Relaxed structures from a DFT study of these cases:
- the reaction Al(py)* + pyridine(g) → Al(py)2* (py = pyridine) at a top Al atom (originally bonded to 3 F and 3 O) on fluorinated α-Al2O3(0001), with 10.2 F per nm²
- the reaction Al(py)2* + 3 F* → Al vacancy + AlF3(py)2(g) (py = pyridine) at a top Al atom (originally bonded to 3 F and 3 O) on fluorinated α-Al2O3(0001), with 10.2 F per nm²
- the reaction Al* + 3 F* → Al vacancy + AlF3(g) at a top Al atom (originally bonded to 3 F and 3 O) on fluorinated α-Al2O3(0001), with 10.2 F per nm²
- the reaction Al* + 3 F* + 2 pyridine(g) → Al vacancy + AlF3(py)2(g) (py = pyridine) at a top Al atom (originally bonded to 3 F and 3 O) on fluorinated α-Al2O3(0001), with 10.2 F per nm²
- a top Al atom (originally bonded to 3 F and 3 O) carrying 1 py (py = pyridine) on fluorinated α-Al2O3(0001), with 10.2 F per nm²
- a top Al atom (originally bonded to 3 F and 3 O) carrying 2 py (py = pyridine) on fluorinated α-Al2O3(0001), with 10.2 F per nm²

They can include metastable forms and reference structures, such as a clean host or a free molecule. Learned potentials proposed many of the starting structures, and made any amorphous part.

A slab (Al56C10F28H10N2O70), relaxed in r2SCAN+rVV10 with the first 42 atoms held:
176
Lattice="12.5758 0 0 -6.2879 10.891 0 0 0 30" pbc="T T F"
F 8.126 1.446 6.001
F 3.639 3.002 6.001
F -0.848 4.56 6
F 7.23 6.113 6.001
F 2.74 7.672 6
F -1.755 9.225 6
F 6.331 10.783 6
Al 0.031 0.167 7.603
Al 8.114 1.724 7.604
Al 3.624 3.28 7.603
Al -0.867 4.836 7.604
Al 7.217 6.391 7.604
Al 2.726 7.947 7.604
Al -1.766 9.503 7.603
F 8.436 0.029 8.319
F 3.944 1.584 8.319
F -0.547 3.14 8.318
F 7.538 4.697 8.318
F 3.046 6.253 8.318
F -1.445 7.808 8.318
F 6.639 9.364 8.318
O 11.106 0.622 8.385
O 1.325 1.072 8.357
O 6.614 2.178 8.385
O 9.409 2.628 8.357
O 2.123 3.734 8.385
O 4.918 4.184 8.357
O -2.368 5.29 8.385
O 0.427 5.74 8.357
O 5.716 6.846 8.385
O -4.065 7.295 8.357
O 1.225 8.402 8.385
O 4.02 8.852 8.357
O -3.267 9.957 8.384
O -0.472 10.407 8.357
Al 5.508 1.033 9.221
Al 1.017 2.589 9.221
Al 9.102 4.145 9.221
Al 4.61 5.701 9.221
Al 0.118 7.257 9.221
Al -4.372 8.813 9.221
Al 3.712 10.369 9.221
Al 2.663 0.469 9.545
Al 10.746 2.024 9.541
Al 6.254 3.58 9.544
Al 1.767 5.139 9.538
Al -2.729 6.695 9.543
Al 5.362 8.252 9.542
Al 0.862 9.804 9.547
O 4.292 0.105 10.475
O 6.813 0.517 10.491
O 9.607 0.898 10.472
O -0.207 1.672 10.456
O 2.325 2.089 10.476
O 5.121 2.452 10.468
O 7.881 3.218 10.467
O 10.404 3.635 10.486
O 0.628 4.017 10.463
O 3.39 4.782 10.46
O 5.917 5.196 10.482
O 8.712 5.564 10.466
O -1.1 6.335 10.468
O 1.424 6.752 10.489
O 4.224 7.127 10.466
O 6.986 7.888 10.466
O -3.065 8.303 10.493
O -0.273 8.68 10.478
O 2.493 9.444 10.473
O 5.017 9.865 10.487
O -4.758 10.234 10.467
Al 0.022 0.018 11.297
Al 8.091 1.562 11.295
Al 3.609 3.121 11.29
Al -0.887 4.678 11.283
Al 7.204 6.233 11.291
Al 2.715 7.79 11.29
Al -1.787 9.345 11.318
Al 5.36 1.022 11.838
Al 0.892 2.593 11.805
Al 8.961 4.138 11.819
Al 4.485 5.701 11.808
Al -0.016 7.257 11.821
Al -4.502 8.81 11.835
Al 3.588 10.363 11.824
O 11.155 0.51 12.636
O 1.095 0.962 12.611
O 3.844 1.681 12.649
O 6.671 2.05 12.626
O -0.62 3.254 12.642
O 2.173 3.632 12.624
O 4.693 4.051 12.621
O 7.444 4.789 12.648
O -2.317 5.176 12.618
O 0.21 5.598 12.649
O 2.977 6.368 12.644
O 5.764 6.738 12.631
O 8.29 7.142 12.648
O 1.273 8.294 12.637
O 6.562 9.476 12.637
O -3.206 9.843 12.639
O 8.358 0.13 12.674
O 9.188 2.48 12.653
O -1.525 7.913 12.671
O 3.806 8.711 12.664
O -0.695 10.267 12.688
Al 2.693 0.561 13.626
Al 10.824 2.119 13.556
Al 6.295 3.653 13.591
Al 1.847 5.235 13.554
Al -2.666 6.783 13.583
Al 5.473 8.355 13.597
Al 0.925 9.9 13.584
Al 12.506 0.006 13.897
Al 7.962 1.559 13.889
Al 3.507 3.113 13.875
Al -1.007 4.663 13.866
Al 7.065 6.214 13.876
Al 2.594 7.789 13.875
Al -1.974 9.324 13.931
F 5.082 2.615 14.677
O 10.472 3.524 14.725
O 5.971 5.079 14.745
F 8.664 5.617 14.746
O 1.492 6.636 14.723
O 5.089 9.758 14.741
F -4.801 10.511 14.662
O 6.894 0.42 14.808
F 9.534 1.01 14.826
O -0.436 1.53 14.758
O 2.39 2.017 14.753
O 7.671 3.069 14.768
F 0.548 4.124 14.822
O 3.178 4.638 14.75
O -1.319 6.157 14.763
F 4.14 7.243 14.825
O 6.771 7.711 14.781
O -3.024 8.151 14.784
F -0.344 8.758 14.823
O 2.272 9.289 14.781
O -2.21 10.852 14.826
Al 0.864 2.431 15.478
Al 8.975 3.98 15.486
Al 4.465 5.557 15.476
Al -0.019 7.062 15.469
Al 3.586 10.212 15.468
Al 5.413 0.628 15.722
Al -4.462 8.155 15.877
F 8.294 6.858 16.928
F -4.618 9.473 16.899
N 5.14 1.967 17.121
F 0.904 2.647 17.113
F 8.944 3.945 17.131
F 4.41 5.786 17.104
F 0.01 7.21 17.105
F 3.502 10.45 17.099
H 3.112 1.546 17.229
H 7.143 2.509 17.159
N -0.654 10.236 17.213
H -2.688 9.819 17.251
H 1.389 10.567 17.363
C 3.912 2.143 17.646
C 6.174 2.678 17.608
C -1.746 9.678 17.767
C 0.531 10.11 17.836
C 6.013 3.605 18.616
C 3.68 3.055 18.656
H 6.872 4.178 18.938
H 2.668 3.185 19.016
C -1.684 8.967 18.95
C 0.662 9.425 19.027
C 4.744 3.802 19.144
H -2.589 8.516 19.334
H 1.641 9.344 19.479
C -0.462 8.842 19.594
H 4.582 4.548 19.91
H -0.385 8.286 20.52

A slab (Al56C10F28H10N2O70), relaxed in r2SCAN+rVV10 with the first 42 atoms held:
176
Lattice="12.5758 0 0 -6.2879 10.891 0 0 0 30" pbc="T T F"
F 8.126 1.446 6.001
F 3.639 3.002 6.001
F -0.848 4.56 6
F 7.23 6.113 6.001
F 2.74 7.672 6
F -1.755 9.225 6
F 6.331 10.783 6
Al 0.031 0.167 7.603
Al 8.114 1.724 7.604
Al 3.624 3.28 7.603
Al -0.867 4.836 7.604
Al 7.217 6.391 7.604
Al 2.726 7.947 7.604
Al -1.766 9.503 7.603
F 8.436 0.029 8.319
F 3.944 1.584 8.319
F -0.547 3.14 8.318
F 7.538 4.697 8.318
F 3.046 6.253 8.318
F -1.445 7.808 8.318
F 6.639 9.364 8.318
O 11.106 0.622 8.385
O 1.325 1.072 8.357
O 6.614 2.178 8.385
O 9.409 2.628 8.357
O 2.123 3.734 8.385
O 4.918 4.184 8.357
O -2.368 5.29 8.385
O 0.427 5.74 8.357
O 5.716 6.846 8.385
O -4.065 7.295 8.357
O 1.225 8.402 8.385
O 4.02 8.852 8.357
O -3.267 9.957 8.384
O -0.472 10.407 8.357
Al 5.508 1.033 9.221
Al 1.017 2.589 9.221
Al 9.102 4.145 9.221
Al 4.61 5.701 9.221
Al 0.118 7.257 9.221
Al -4.372 8.813 9.221
Al 3.712 10.369 9.221
Al 2.661 0.469 9.547
Al 10.745 2.023 9.545
Al 6.256 3.58 9.54
Al 1.764 5.137 9.54
Al -2.726 6.694 9.541
Al 5.358 8.252 9.541
Al 0.869 9.808 9.544
O 4.291 0.103 10.476
O 6.812 0.525 10.49
O 9.609 0.898 10.468
O -0.202 1.665 10.472
O 2.321 2.079 10.485
O 5.119 2.452 10.465
O 7.877 3.229 10.455
O 10.41 3.643 10.476
O 0.628 4.011 10.468
O 3.387 4.777 10.46
O 5.915 5.194 10.482
O 8.711 5.573 10.467
O -1.099 6.336 10.468
O 1.422 6.752 10.488
O 4.222 7.123 10.462
O 6.987 7.891 10.469
O -3.066 8.308 10.494
O -0.268 8.682 10.472
O 2.493 9.443 10.468
O 5.02 9.857 10.488
O -4.762 10.234 10.478
Al 0.007 0.01 11.313
Al 8.099 1.576 11.302
Al 3.608 3.118 11.285
Al -0.886 4.673 11.286
Al 7.197 6.234 11.29
Al 2.715 7.791 11.289
Al -1.775 9.345 11.298
Al 5.387 1.027 11.832
Al 0.872 2.576 11.826
Al 8.961 4.148 11.81
Al 4.481 5.696 11.807
Al -0.006 7.256 11.817
Al -4.506 8.814 11.822
Al 3.576 10.368 11.834
O 8.351 0.14 12.647
O 11.163 0.502 12.626
O 3.859 1.682 12.64
O 6.675 2.06 12.629
O 9.181 2.517 12.61
O 2.166 3.613 12.632
O 4.688 4.047 12.624
O -2.323 5.19 12.619
O 0.208 5.593 12.647
O 2.966 6.357 12.632
O 5.77 6.735 12.618
O 1.273 8.295 12.638
O 3.798 8.702 12.648
O 1.102 0.926 12.664
O -0.636 3.243 12.662
O 7.452 4.803 12.654
O 8.293 7.155 12.655
O -1.519 7.925 12.653
O 6.564 9.466 12.671
O -3.216 9.852 12.653
O -0.686 10.269 12.691
Al 2.726 0.576 13.575
Al 10.765 2.106 13.617
Al 6.3 3.651 13.59
Al 1.846 5.226 13.552
Al -2.657 6.796 13.561
Al 5.421 8.338 13.579
Al 0.983 9.915 13.613
Al 8.001 1.565 13.904
Al 3.505 3.107 13.876
Al -1.013 4.67 13.865
Al 7.067 6.207 13.874
Al 2.58 7.782 13.878
Al -1.902 9.35 13.893
Al 6.118 10.881 13.921
F 9.565 1.172 14.657
O 2.388 1.973 14.745
F 5.071 2.601 14.685
O 10.475 3.57 14.75
O 5.964 5.084 14.733
O -1.324 6.187 14.745
O 1.489 6.619 14.722
F 4.166 7.177 14.741
O -3.011 8.2 14.745
O 6.891 0.432 14.792
O -0.418 1.521 14.773
O 7.66 3.089 14.768
F 0.547 4.124 14.833
O 3.165 4.618 14.756
F 8.636 5.681 14.825
O 6.764 7.71 14.768
F -0.346 8.76 14.829
O 2.286 9.273 14.792
O 5.072 9.707 14.777
F -4.845 10.343 14.832
O -2.224 10.849 14.83
Al 0.868 2.438 15.471
Al 8.963 3.989 15.483
Al 4.458 5.533 15.489
Al -0.013 7.065 15.47
Al -4.536 8.648 15.468
Al 5.42 0.653 15.706
Al 3.658 9.726 15.877
F 9.707 0.145 16.894
F 3.763 8.428 16.933
N 5.208 1.977 17.135
F 0.964 2.605 17.11
F 8.88 4.182 17.12
F 4.484 5.583 17.129
F -0.045 7.181 17.107
F -4.512 8.905 17.098
H 3.148 1.731 17.177
H 7.247 2.34 17.243
N -0.602 10.255 17.194
H 1.445 10.588 17.174
H -2.625 9.843 17.403
C 3.987 2.227 17.647
C 6.284 2.573 17.678
C 0.632 10.119 17.713
C -1.646 9.714 17.845
C 3.804 3.092 18.705
C 6.172 3.455 18.734
C 0.863 9.431 18.888
C -1.49 9.019 19.028
H 2.799 3.282 19.054
H 7.065 3.934 19.108
H 1.88 9.33 19.239
C 4.913 3.721 19.254
H -2.362 8.591 19.503
C -0.215 8.873 19.559
H 4.795 4.434 20.06
H -0.065 8.32 20.478

A slab (Al56C10F28H10N2O70), relaxed in r2SCAN+rVV10 with the first 42 atoms held:
176
Lattice="12.5758 0 0 -6.2879 10.891 0 0 0 30" pbc="T T F"
F 8.126 1.446 6.001
F 3.639 3.002 6.001
F -0.848 4.56 6
F 7.23 6.113 6.001
F 2.74 7.672 6
F -1.755 9.225 6
F 6.331 10.783 6
Al 0.031 0.167 7.603
Al 8.114 1.724 7.604
Al 3.624 3.28 7.603
Al -0.867 4.836 7.604
Al 7.217 6.391 7.604
Al 2.726 7.947 7.604
Al -1.766 9.503 7.603
F 8.436 0.029 8.319
F 3.944 1.584 8.319
F -0.547 3.14 8.318
F 7.538 4.697 8.318
F 3.046 6.253 8.318
F -1.445 7.808 8.318
F 6.639 9.364 8.318
O 11.106 0.622 8.385
O 1.325 1.072 8.357
O 6.614 2.178 8.385
O 9.409 2.628 8.357
O 2.123 3.734 8.385
O 4.918 4.184 8.357
O -2.368 5.29 8.385
O 0.427 5.74 8.357
O 5.716 6.846 8.385
O -4.065 7.295 8.357
O 1.225 8.402 8.385
O 4.02 8.852 8.357
O -3.267 9.957 8.384
O -0.472 10.407 8.357
Al 5.508 1.033 9.221
Al 1.017 2.589 9.221
Al 9.102 4.145 9.221
Al 4.61 5.701 9.221
Al 0.118 7.257 9.221
Al -4.372 8.813 9.221
Al 3.712 10.369 9.221
Al 2.666 0.472 9.543
Al 10.743 2.023 9.548
Al 6.254 3.579 9.547
Al 1.766 5.137 9.539
Al -2.728 6.693 9.54
Al 5.359 8.251 9.539
Al 0.865 9.808 9.543
O 4.288 0.111 10.465
O 6.816 0.525 10.491
O 9.604 0.9 10.478
O -0.202 1.664 10.471
O 2.321 2.084 10.489
O 5.12 2.456 10.47
O 7.88 3.22 10.475
O 10.405 3.633 10.488
O 0.629 4.01 10.466
O 3.388 4.781 10.461
O 5.918 5.198 10.483
O 8.712 5.565 10.469
O -1.101 6.328 10.464
O 1.424 6.746 10.485
O 4.221 7.127 10.464
O 6.985 7.89 10.467
O -3.068 8.305 10.485
O -0.27 8.675 10.461
O 2.493 9.448 10.468
O 5.018 9.862 10.487
O -4.761 10.236 10.465
Al 0.018 0.01 11.29
Al 8.09 1.567 11.324
Al 3.611 3.127 11.305
Al -0.884 4.672 11.285
Al 7.203 6.232 11.289
Al 2.708 7.791 11.287
Al -1.779 9.347 11.29
Al 5.371 1.028 11.838
Al 0.896 2.58 11.823
Al 8.953 4.133 11.828
Al 4.482 5.701 11.808
Al -0.013 7.253 11.811
Al -4.498 8.813 11.814
Al 3.57 10.369 11.823
O 11.149 0.513 12.63
O 3.862 1.707 12.644
O 6.661 2.057 12.645
O 2.173 3.625 12.638
O 4.69 4.068 12.628
O -2.326 5.176 12.631
O 0.202 5.595 12.645
O 2.976 6.365 12.645
O 5.762 6.746 12.625
O 8.288 7.149 12.643
O -1.531 7.91 12.63
O 1.286 8.289 12.61
O 6.568 9.478 12.647
O -3.22 9.85 12.627
O -0.694 10.251 12.631
O 8.347 0.132 12.682
O 1.11 0.929 12.664
O 9.178 2.484 12.665
O -0.624 3.248 12.651
O 7.446 4.796 12.67
O 3.801 8.712 12.651
Al 2.782 0.578 13.612
Al 10.797 2.125 13.56
Al 6.274 3.661 13.624
Al 1.842 5.233 13.559
Al -2.655 6.794 13.557
Al 5.432 8.357 13.56
Al 0.913 9.886 13.584
Al 12.473 0.014 13.876
Al 7.887 1.521 13.949
Al 3.514 3.112 13.913
Al -1.009 4.675 13.875
Al 7.07 6.231 13.872
Al 2.579 7.78 13.873
Al -1.916 9.347 13.883
F 5.07 2.717 14.729
O 10.469 3.531 14.736
O 1.48 6.633 14.716
O -3.016 8.184 14.72
F -0.288 8.706 14.681
O 5.078 9.757 14.724
O 6.809 0.352 14.792
F 9.504 1.002 14.846
O -0.443 1.516 14.762
O 2.366 1.987 14.75
O 7.663 3.07 14.793
F 0.544 4.13 14.81
O 3.161 4.643 14.766
O 5.977 5.122 14.755
F 8.638 5.687 14.809
O -1.324 6.18 14.766
F 4.142 7.245 14.819
O 6.767 7.749 14.755
O 2.277 9.278 14.774
F -4.847 10.348 14.834
O -2.194 10.852 14.757
Al 0.849 2.443 15.473
Al 8.966 4.008 15.463
Al 4.456 5.561 15.477
Al -0.018 7.08 15.5
Al -4.51 8.655 15.482
Al 3.573 10.203 15.481
Al 5.44 0.251 16.015
F -1.184 9.63 16.728
H 7.321 2.442 17.089
F 0.774 2.696 17.094
H 5.231 3.217 17.072
F 8.925 4.257 17.09
F 4.469 5.776 17.109
F 0.099 7.173 17.134
F -4.537 8.893 17.11
F 3.616 10.411 17.109
N 4.293 1.379 17.22
H -3.048 10.516 17.539
N 6.874 0.483 17.556
C 4.464 2.659 17.592
C 7.519 1.638 17.784
C 3.35 0.653 17.853
H 0.299 9.426 18.17
C 0.82 10.346 18.392
C 3.721 3.251 18.595
C 8.389 1.825 18.841
H 3.894 4.291 18.827
C 2.573 1.177 18.868
H 8.877 2.783 18.955
H 1.822 0.549 19.326
C 2.762 2.495 19.251
C 1.677 10.456 19.473
C 8.613 0.766 19.709
H 2.156 2.935 20.032
H 1.836 9.594 20.106
H 9.291 0.874 20.546

A slab (Al56C10F28H10N2O70), relaxed in r2SCAN+rVV10 with the first 42 atoms held:
176
Lattice="12.5758 0 0 -6.2879 10.891 0 0 0 30" pbc="T T F"
F 8.126 1.446 6.001
F 3.639 3.002 6.001
F -0.848 4.56 6
F 7.23 6.113 6.001
F 2.74 7.672 6
F -1.755 9.225 6
F 6.331 10.783 6
Al 0.031 0.167 7.603
Al 8.114 1.724 7.604
Al 3.624 3.28 7.603
Al -0.867 4.836 7.604
Al 7.217 6.391 7.604
Al 2.726 7.947 7.604
Al -1.766 9.503 7.603
F 8.436 0.029 8.319
F 3.944 1.584 8.319
F -0.547 3.14 8.318
F 7.538 4.697 8.318
F 3.046 6.253 8.318
F -1.445 7.808 8.318
F 6.639 9.364 8.318
O 11.106 0.622 8.385
O 1.325 1.072 8.357
O 6.614 2.178 8.385
O 9.409 2.628 8.357
O 2.123 3.734 8.385
O 4.918 4.184 8.357
O -2.368 5.29 8.385
O 0.427 5.74 8.357
O 5.716 6.846 8.385
O -4.065 7.295 8.357
O 1.225 8.402 8.385
O 4.02 8.852 8.357
O -3.267 9.957 8.384
O -0.472 10.407 8.357
Al 5.508 1.033 9.221
Al 1.017 2.589 9.221
Al 9.102 4.145 9.221
Al 4.61 5.701 9.221
Al 0.118 7.257 9.221
Al -4.372 8.813 9.221
Al 3.712 10.369 9.221
Al 2.666 0.475 9.542
Al 10.745 2.026 9.547
Al 1.765 5.133 9.539
Al -2.73 6.692 9.538
Al 5.364 8.252 9.537
Al 0.866 9.81 9.54
Al 6.254 3.579 9.554
O 4.3 0.115 10.464
O 6.822 0.52 10.503
O 9.61 0.903 10.483
O -0.213 1.67 10.467
O 2.324 2.087 10.48
O 5.124 2.452 10.486
O 7.883 3.215 10.483
O 10.401 3.632 10.49
O 0.621 4.013 10.47
O 3.389 4.779 10.463
O 5.918 5.198 10.479
O 8.712 5.564 10.463
O -1.098 6.333 10.461
O 1.424 6.744 10.479
O 4.223 7.13 10.465
O 6.986 7.892 10.452
O -3.061 8.303 10.473
O -0.27 8.684 10.466
O 2.497 9.447 10.471
O 5.012 9.873 10.494
O -4.756 10.241 10.46
Al 0.026 0.022 11.31
Al 8.094 1.568 11.323
Al 3.6 3.118 11.317
Al -0.899 4.672 11.296
Al 7.205 6.235 11.29
Al 2.711 7.785 11.27
Al -1.79 9.353 11.274
Al 0.875 2.601 11.817
Al 8.958 4.146 11.84
Al 4.492 5.682 11.81
Al -0.022 7.234 11.799
Al -4.493 8.823 11.805
Al 3.613 10.377 11.808
Al 5.366 1.052 11.859
O 1.079 0.972 12.624
O 2.176 3.612 12.633
O 4.698 4.048 12.625
O -2.305 5.197 12.605
O 0.211 5.592 12.648
O 2.974 6.35 12.64
O 5.766 6.74 12.613
O 8.292 7.172 12.616
O -1.509 7.917 12.646
O 1.276 8.268 12.59
O 6.558 9.484 12.592
O -3.181 9.852 12.593
O 8.402 0.125 12.693
O 11.143 0.51 12.701
O 3.848 1.662 12.681
O 6.697 2.037 12.68
O 9.201 2.489 12.689
O -0.632 3.251 12.678
O 7.442 4.797 12.656
O 3.801 8.71 12.674
O -0.681 10.278 12.68
Al 5.482 8.351 13.525
Al 0.933 9.868 13.481
Al 2.624 0.538 13.64
Al 1.842 5.199 13.561
Al -2.679 6.806 13.581
Al 10.808 2.139 13.655
Al 6.296 3.659 13.664
Al 12.552 0.009 13.94
Al 8.041 1.605 13.946
Al 3.55 3.088 13.915
Al -1.017 4.696 13.879
Al 7.091 6.24 13.878
Al 2.581 7.721 13.85
Al -1.904 9.34 13.85
F 8.704 5.731 14.648
F 6.945 0.366 14.685
F 5.09 2.737 14.744
O 3.166 4.637 14.749
O 5.985 5.142 14.748
O 1.466 6.621 14.721
O 6.784 7.765 14.726
O -2.991 8.234 14.734
O 2.178 9.219 14.725
O 5.111 9.714 14.733
O -4.783 10.431 14.736
F -2.225 10.823 14.73
O -0.435 1.539 14.824
O 2.417 2.003 14.773
O 7.687 3.107 14.828
O 10.448 3.614 14.764
F 0.556 4.125 14.826
O -1.308 6.212 14.767
F -0.348 8.839 14.795
F 4.105 7.223 14.866
O 9.472 1.028 15.093
Al 3.529 10.17 15.139
Al -4.534 8.816 15.402
Al 0.906 2.438 15.483
Al 4.466 5.526 15.49
Al -0.021 7.141 15.455
Al 8.947 4.071 15.621
Al 9.452 1.178 16.948
F 8.45 5.024 16.918
F 3.392 10.262 16.904
F 9.448 2.884 16.993
F 0.88 2.68 17.121
F 4.432 5.614 17.137
F 0.017 7.486 17.071
F -4.553 8.927 17.072
H 5.582 10.346 17.352
H 1.278 9.823 17.473
N 7.595 1.015 17.561
H -1.153 9.62 17.612
C -0.705 10.605 17.639
C 0.668 10.71 17.565
H 3.735 0.817 17.69
C 4.818 0.871 17.699
C 6.842 2.137 17.683
H 7.364 3.084 17.699
C 5.465 2.098 17.753
H 4.92 3.032 17.813
C 11.968 0.22 18.109
N 11.003 1.164 18.173
H -5.07 10.322 18.825
C 0.481 0.212 18.957
C 11.131 2.145 19.091
H 10.366 2.91 19.087
C 0.587 1.207 19.916
C -0.392 2.188 19.98
H 1.429 1.228 20.597
H -0.339 2.996 20.696

A slab (Al56C10F28H10N2O70), relaxed in r2SCAN+rVV10 with the first 42 atoms held:
176
Lattice="12.5758 0 0 -6.2879 10.891 0 0 0 30" pbc="T T F"
F 8.126 1.446 6.001
F 3.639 3.002 6.001
F -0.848 4.56 6
F 7.23 6.113 6.001
F 2.74 7.672 6
F -1.755 9.225 6
F 6.331 10.783 6
Al 0.031 0.167 7.603
Al 8.114 1.724 7.604
Al 3.624 3.28 7.603
Al -0.867 4.836 7.604
Al 7.217 6.391 7.604
Al 2.726 7.947 7.604
Al -1.766 9.503 7.603
F 8.436 0.029 8.319
F 3.944 1.584 8.319
F -0.547 3.14 8.318
F 7.538 4.697 8.318
F 3.046 6.253 8.318
F -1.445 7.808 8.318
F 6.639 9.364 8.318
O 11.106 0.622 8.385
O 1.325 1.072 8.357
O 6.614 2.178 8.385
O 9.409 2.628 8.357
O 2.123 3.734 8.385
O 4.918 4.184 8.357
O -2.368 5.29 8.385
O 0.427 5.74 8.357
O 5.716 6.846 8.385
O -4.065 7.295 8.357
O 1.225 8.402 8.385
O 4.02 8.852 8.357
O -3.267 9.957 8.384
O -0.472 10.407 8.357
Al 5.508 1.033 9.221
Al 1.017 2.589 9.221
Al 9.102 4.145 9.221
Al 4.61 5.701 9.221
Al 0.118 7.257 9.221
Al -4.372 8.813 9.221
Al 3.712 10.369 9.221
Al 2.666 0.478 9.539
Al 10.748 2.031 9.544
Al 6.253 3.58 9.549
Al 1.762 5.132 9.549
Al -2.727 6.688 9.539
Al 5.359 8.247 9.539
Al 0.872 9.811 9.536
O 4.298 0.107 10.466
O 6.817 0.524 10.491
O 9.613 0.901 10.466
O -0.208 1.676 10.458
O 2.326 2.084 10.479
O 5.122 2.455 10.475
O 7.879 3.226 10.467
O 10.406 3.644 10.487
O 0.622 4.014 10.482
O 3.384 4.781 10.467
O 5.915 5.196 10.483
O 8.713 5.569 10.472
O -1.104 6.335 10.468
O 1.423 6.752 10.486
O 4.222 7.125 10.473
O 6.987 7.883 10.467
O -3.065 8.302 10.485
O -0.265 8.685 10.469
O 2.499 9.439 10.466
O 5.021 9.86 10.485
O -4.758 10.234 10.462
Al 0.018 0.029 11.275
Al 8.102 1.577 11.305
Al 3.598 3.12 11.316
Al -0.895 4.672 11.319
Al 7.197 6.219 11.295
Al 2.712 7.781 11.291
Al -1.78 9.35 11.268
Al 5.389 1.052 11.837
Al 0.865 2.609 11.848
Al 8.966 4.146 11.831
Al 4.463 5.69 11.825
Al -0.008 7.237 11.803
Al -4.497 8.802 11.801
Al 3.6 10.374 11.799
O 8.373 0.127 12.625
O 11.174 0.496 12.629
O 1.097 0.943 12.612
O 3.872 1.671 12.645
O 9.196 2.512 12.643
O 4.694 4.057 12.628
O 0.2 5.612 12.64
O 5.759 6.739 12.631
O 8.297 7.156 12.649
O -1.506 7.923 12.647
O 1.273 8.288 12.621
O 6.574 9.46 12.63
O -3.197 9.848 12.606
O 6.693 2.043 12.656
O -0.645 3.232 12.696
O 2.182 3.603 12.653
O 7.452 4.806 12.676
O -2.321 5.184 12.651
O 2.955 6.356 12.674
O 3.797 8.709 12.663
O -0.682 10.279 12.69
Al 2.689 0.554 13.517
Al 0.958 9.895 13.491
Al 6.275 3.651 13.639
Al 1.795 5.189 13.648
Al -2.656 6.801 13.57
Al 5.442 8.336 13.555
Al 10.788 2.084 13.72
Al -1.883 9.328 13.849
Al 6.197 10.852 13.847
Al 8.067 1.6 13.9
Al 3.525 3.105 13.928
Al -0.966 4.665 13.916
Al 7.079 6.246 13.884
Al 2.589 7.768 13.881
F 6.961 0.383 14.686
F 5.081 2.736 14.728
O 6.786 7.779 14.748
O -3.009 8.242 14.719
O 5.072 9.718 14.728
F -2.241 10.798 14.719
O 9.552 1.109 14.813
O -0.387 1.449 14.839
O 2.5 1.925 14.761
O 7.649 3.088 14.787
O 10.484 3.585 14.809
F 0.57 4.294 14.774
O 3.175 4.643 14.778
O 5.994 5.14 14.765
F 8.645 5.716 14.834
O -1.336 6.216 14.77
O 1.48 6.687 14.766
F -0.355 8.836 14.841
O 2.239 9.299 14.759
F 4.134 7.234 14.864
O -4.838 10.529 14.867
Al 3.547 10.346 15.211
Al 8.937 4.027 15.447
Al -4.531 8.814 15.423
Al 4.471 5.536 15.492
Al -0.039 7.127 15.465
Al 1.16 1.332 15.643
H 11.134 1.843 16.777
F 3.541 10.411 17.034
H -0.18 3.93 17.116
F 8.816 4.208 17.099
F 4.466 5.627 17.143
F -0.065 7.366 17.111
F -4.419 8.914 17.079
F 1.171 1.48 17.294
H 3.496 1.044 17.443
C 4.57 0.942 17.542
H 4.97 3.069 17.537
H -1.74 9.67 17.547
C 5.379 2.068 17.604
C -1.14 10.57 17.612
C 10.981 2.439 17.668
C 6.741 1.909 17.755
H 7.413 2.759 17.792
H 0.71 9.503 17.844
C 0.224 10.47 17.773
N 7.3 0.681 17.858
C -0.902 3.62 17.859
Al 9.104 0.393 18.336
N 10.069 2.003 18.559
C -1.174 4.388 18.977
H -0.666 5.333 19.122
C 9.816 2.744 19.666
F 2.851 10.43 19.734
C -2.12 3.938 19.896
H 9.086 2.341 20.358
H -2.364 4.51 20.78
